Relaxed surfaces of V2O5 (C2/m)

Miller indices refer to the conventional cell with roughly a = 11.5 Å, b = 3.6 Å, c = 28.6 Å, beta = 103.6°. A slab's termination, or an adsorbate's site, needn't be the most stable one. Unless it was free, the lattice is the bulk crystal's, which may come from another functional.

A (001) slab (30 O and 12 V atoms), relaxed in r2SCAN+rVV10 with the first 28 atoms held:
42
Lattice="3.5512 0 0 -1.7756 5.7135 0 0 0 40.3974" pbc="T T F"
O 0 2.478 11.561
V 0 2.417 13.137
O 0 0.469 13.634
O 1.776 2.038 13.59
O 0 4.099 13.653
V 1.776 0.095 14.098
O 1.776 0.082 15.671
O 0 2.418 15.899
V 0 2.405 17.472
O 1.776 2.03 17.936
O 0 4.114 17.917
O 0 0.462 17.98
V 1.776 0.083 18.433
O 1.776 0.021 20.009
O 0 2.484 20.165
V 0 2.386 21.738
O 1.776 2.016 22.214
O 0 0.448 22.25
O 0 4.031 22.357
V 1.776 0.064 22.73
O 1.776 0.116 24.29
O 0 3.807 26.373
O 0 0.213 26.664
O 1.776 1.756 26.705
V 0 5.465 27.043
V 0 2.183 27.114
O 0 5.293 28.589
O 0 2.364 28.66
O 0 2.388 7.303
V 0 2.439 8.862
O 0 4.191 9.235
O 1.776 2.055 9.343
O 0 0.487 9.383
V 1.776 0.119 9.862
O 1.776 0.021 11.437
O 1.776 1.322 30.84
O 1.776 4.274 30.825
V 1.776 1.156 32.387
V 1.776 4.44 32.374
O 0 0.708 32.796
O 0 4.881 32.785
O 1.776 2.8 33.08

A (001) slab (30 O and 12 V atoms), relaxed in r2SCAN+rVV10:
42
Lattice="3.5512 0 0 -1.7756 5.7135 0 0 0 40.31" pbc="T T F"
O 1.776 0.146 7.393
O 0 2.901 7.454
V 1.776 0.315 8.941
V 0 2.741 9.003
O 0 0.738 9.353
O 1.776 2.284 9.387
O 0 4.399 9.672
O 0 2.389 11.721
V 0 2.445 13.281
O 0 4.194 13.645
O 0 0.49 13.791
O 1.776 2.06 13.759
V 1.776 0.124 14.267
O 1.776 0.025 15.843
O 0 2.483 15.956
V 0 2.42 17.535
O 0 0.471 18.024
O 1.776 2.043 17.985
O 0 4.102 18.05
V 1.776 0.099 18.486
O 1.776 0.089 20.062
O 0 2.41 20.248
V 0 2.401 21.824
O 0 0.456 22.325
O 1.776 2.028 22.286
O 0 4.111 22.26
V 1.776 0.079 22.775
O 1.776 0.016 24.354
O 0 2.474 24.467
V 0 2.375 26.043
O 1.776 2.01 26.519
O 0 0.439 26.55
O 0 4.019 26.665
V 1.776 0.055 27.029
O 1.776 0.11 28.589
O 0 3.814 30.638
O 0 0.215 30.923
O 1.776 1.762 30.957
V 0 5.472 31.307
V 0 2.185 31.369
O 0 2.353 32.917
O 0 5.312 32.856

A (001) slab (60 O and 24 V atoms), relaxed in r2SCAN+rVV10 with the first 44 atoms held:
84
Lattice="3.5512 0 0 -1.7756 5.7135 0 0 0 68.2302" pbc="T T F"
O 1.776 0.082 20.041
O 0 2.418 20.269
V 0 2.405 21.842
O 0 0.462 22.35
O 1.776 2.03 22.306
O 0 4.114 22.287
V 1.776 0.083 22.803
O 1.776 0.021 24.378
O 0 2.484 24.535
V 0 2.386 26.108
O 0 0.448 26.62
O 1.776 2.016 26.584
O 0 4.031 26.727
V 1.776 0.064 27.1
O 1.776 0.116 28.66
O 0 3.807 30.743
O 0 0.213 31.034
O 1.776 1.756 31.075
V 0 5.465 31.413
V 0 2.183 31.483
O 0 2.364 33.03
O 0 5.293 32.959
O 1.776 4.242 35.2
O 1.776 1.313 35.271
V 1.776 4.423 36.747
V 1.776 1.141 36.817
O 0 0.68 37.196
O 0 4.85 37.155
O 1.776 2.799 37.487
O 1.776 0.776 39.57
V 1.776 0.828 41.13
O 1.776 2.575 41.503
O 0 0.444 41.61
O 0 4.59 41.646
V 1.776 4.22 42.122
O 1.776 4.122 43.695
O 1.776 0.871 43.852
V 1.776 0.81 45.427
O 0 0.431 45.88
O 1.776 2.492 45.943
O 0 4.575 45.924
V 1.776 4.201 46.388
O 1.776 4.188 47.961
O 1.776 0.811 48.189
O 1.776 0.143 7.375
O 0 2.896 7.437
V 1.776 0.31 8.923
V 0 2.736 8.986
O 0 0.733 9.335
O 1.776 2.278 9.368
O 0 4.395 9.654
O 0 2.383 11.692
V 0 2.439 13.252
O 0 4.189 13.615
O 1.776 2.056 13.731
O 0 0.485 13.761
V 1.776 0.119 14.238
O 1.776 0.019 15.813
O 0 2.478 15.934
V 0 2.414 17.512
O 0 0.468 18.006
O 1.776 2.039 17.968
O 0 4.094 18.031
V 1.776 0.093 18.467
V 1.776 0.799 49.763
O 0 0.424 50.225
O 1.776 2.512 50.199
O 0 4.567 50.262
V 1.776 4.191 50.718
O 1.776 4.128 52.296
O 1.776 0.873 52.417
V 1.776 0.774 53.992
O 0 0.407 54.469
O 0 4.55 54.499
O 1.776 2.417 54.615
V 1.776 4.167 54.978
O 1.776 4.223 56.539
O 1.776 2.211 58.576
O 0 0.159 58.895
O 0 4.327 58.862
V 1.776 3.87 59.244
V 1.776 0.582 59.307
O 1.776 3.709 60.793
O 1.776 0.75 60.855
